Relaxed structures: Fm-3m ZrN(100) on P-3m1 NiTe2(0001)

6 cells of ZrN(100) on 5 of NiTe2(0001), with [01-1] along [1-100]; the film is strained by +2.9% and −1.0% in the plane and −0.1% along its normal. The learned potential PET-MAD placed the film on the substrate, for up to three pairs of terminations. DFT then relaxed up to 6 Å on each side of the interface, with the rest of the substrate held and the rest of the film rigid, and the same atoms of each slab alone.

The interface (36 N, 15 Ni, 30 Te and 36 Zr atoms), relaxed in r2SCAN+rVV10:
117
Lattice="0 6.6667 0 -9.6226 -3.3334 0 0 0 40.96" pbc="T T F"
Te -7.698 -2.228 6.656
Te -5.774 1.106 6.656
Te -1.925 1.106 6.656
Te -3.849 4.439 6.656
Te 0 4.439 6.656
Ni -7.697 -0.007 7.983
Ni -3.848 -0.007 7.983
Ni -5.773 3.326 7.983
Ni -1.924 3.326 7.983
Ni 0.001 6.659 7.983
Te -5.775 -1.116 9.261
Te -7.699 2.217 9.261
Te -3.85 2.217 9.261
Te -0.001 2.217 9.261
Te -1.926 5.55 9.261
Te -7.698 -2.222 11.995
Te -5.774 1.111 11.995
Te -1.924 1.111 11.995
Te -3.849 4.444 11.995
Te 0 4.444 11.995
Ni -7.698 0 13.297
Ni -3.849 0 13.297
Ni 0 0 13.297
Ni -5.774 3.333 13.297
Ni -1.924 3.333 13.297
Te -5.774 -1.111 14.6
Te -7.698 2.222 14.6
Te -3.849 2.222 14.6
Te 0 2.222 14.6
Te -1.924 5.556 14.6
Te -7.688 -2.134 17.193
Te -9.603 1.165 17.219
Te -5.749 1.176 17.188
Te -1.897 1.198 17.191
Te -3.834 4.511 17.193
Ni -9.607 -3.274 18.524
Ni -3.831 0.059 18.518
Ni -5.76 3.392 18.517
Ni -7.682 0.066 18.555
Ni -1.905 3.399 18.555
Te -7.698 2.284 19.829
Te -1.895 5.617 19.83
Te -9.611 -1.127 19.945
Te -5.719 -1.088 19.867
Te -3.877 2.245 19.866
Zr -8.011 -1.114 22.762
Zr -4.812 -1.113 22.784
Zr -7.994 2.226 22.805
Zr -4.777 2.219 22.783
Zr -1.579 2.22 22.761
Zr -1.594 5.56 22.805
N -9.605 -2.816 22.878
N -3.192 0.537 22.863
N -9.606 0.583 22.873
N -6.404 0.566 22.864
N -6.398 3.87 22.866
N -3.185 3.897 22.865
N -8.002 -1.113 24.974
N -4.794 -1.113 25.007
N -8.002 2.22 25.032
N -4.795 2.221 25.008
N -1.587 2.221 24.975
N -1.588 5.553 25.032
Zr -9.606 -2.778 25.094
Zr -9.605 0.554 25.096
Zr -6.4 0.555 25.095
Zr -3.193 0.556 25.093
Zr -6.396 3.888 25.093
Zr -3.189 3.888 25.094
N -9.606 -2.779 27.36
Zr -8.002 -1.112 27.36
Zr -4.794 -1.112 27.36
N -9.606 0.554 27.36
N -6.398 0.554 27.36
N -3.191 0.554 27.36
Zr -8.002 2.221 27.36
Zr -4.794 2.221 27.36
Zr -1.587 2.221 27.36
N -6.398 3.888 27.36
N -3.191 3.888 27.36
Zr -1.587 5.554 27.36
Zr -9.606 -2.779 29.648
N -8.002 -1.112 29.648
N -4.794 -1.112 29.648
Zr -9.606 0.554 29.648
Zr -6.398 0.554 29.648
Zr -3.191 0.554 29.648
N -8.002 2.221 29.648
N -4.794 2.221 29.648
N -1.587 2.221 29.648
Zr -6.398 3.888 29.648
Zr -3.191 3.888 29.648
N -1.587 5.554 29.648
Zr -8.002 -1.113 31.917
Zr -4.795 -1.113 31.917
Zr -8.002 2.22 31.917
Zr -4.795 2.22 31.917
Zr -1.587 2.22 31.917
Zr -1.587 5.553 31.917
N -9.604 -2.78 31.95
N -9.604 0.553 31.95
N -6.396 0.553 31.95
N -3.188 0.553 31.95
N -6.396 3.887 31.95
N -3.188 3.887 31.95
Zr -9.604 -2.779 34.094
Zr -9.604 0.555 34.094
Zr -6.396 0.555 34.094
Zr -3.189 0.555 34.094
Zr -6.396 3.888 34.094
Zr -3.189 3.888 34.094
N -7.997 -1.112 34.283
N -4.79 -1.112 34.283
N -7.997 2.222 34.283
N -4.79 2.222 34.283
N -1.582 2.222 34.283
N -1.582 5.555 34.283

The strained slab of Fm-3m ZrN(100) alone (36 N and 36 Zr atoms), relaxed in r2SCAN+rVV10:
72
Lattice="0 6.6667 0 -9.6226 -3.3334 0 0 0 25.6" pbc="T T F"
N -9.604 -2.768 7.064
N -9.604 0.565 7.064
N -6.396 0.565 7.064
N -3.189 0.565 7.064
N -6.396 3.899 7.064
N -3.189 3.899 7.064
Zr -8 -1.101 7.226
Zr -4.793 -1.101 7.226
Zr -8 2.232 7.226
Zr -4.793 2.232 7.226
Zr -1.585 2.233 7.226
Zr -1.586 5.566 7.226
Zr -9.604 -2.768 9.407
N -8.001 -1.101 9.366
N -4.793 -1.101 9.366
Zr -9.604 0.566 9.407
Zr -6.397 0.566 9.407
Zr -3.189 0.566 9.407
N -8.001 2.233 9.366
N -4.793 2.232 9.366
N -1.585 2.233 9.366
Zr -6.396 3.899 9.407
Zr -3.189 3.899 9.407
N -1.586 5.566 9.366
N -9.605 -2.768 11.657
Zr -8.001 -1.101 11.657
Zr -4.793 -1.101 11.657
N -9.605 0.565 11.657
N -6.397 0.565 11.657
N -3.19 0.565 11.657
Zr -8.001 2.232 11.657
Zr -4.793 2.232 11.657
Zr -1.586 2.232 11.657
N -6.397 3.899 11.657
N -3.19 3.899 11.657
Zr -1.586 5.565 11.657
Zr -9.605 -2.768 13.944
N -8.001 -1.101 13.944
N -4.793 -1.101 13.944
Zr -9.605 0.565 13.944
Zr -6.397 0.565 13.944
Zr -3.19 0.565 13.944
N -8.001 2.232 13.944
N -4.793 2.232 13.944
N -1.586 2.232 13.944
Zr -6.397 3.899 13.944
Zr -3.19 3.899 13.944
N -1.586 5.565 13.944
N -9.603 -2.769 16.247
Zr -8.001 -1.102 16.213
Zr -4.793 -1.102 16.213
N -9.603 0.565 16.247
N -6.395 0.565 16.247
N -3.188 0.565 16.247
Zr -8.001 2.231 16.213
Zr -4.793 2.231 16.213
Zr -1.586 2.231 16.213
N -6.395 3.898 16.247
N -3.188 3.898 16.247
Zr -1.586 5.565 16.213
Zr -9.603 -2.767 18.39
Zr -9.603 0.566 18.39
Zr -6.395 0.566 18.39
Zr -3.188 0.566 18.39
Zr -6.395 3.899 18.39
Zr -3.188 3.899 18.39
N -7.996 -1.101 18.58
N -4.789 -1.101 18.58
N -7.996 2.233 18.58
N -4.789 2.233 18.58
N -1.581 2.233 18.58
N -1.581 5.566 18.58
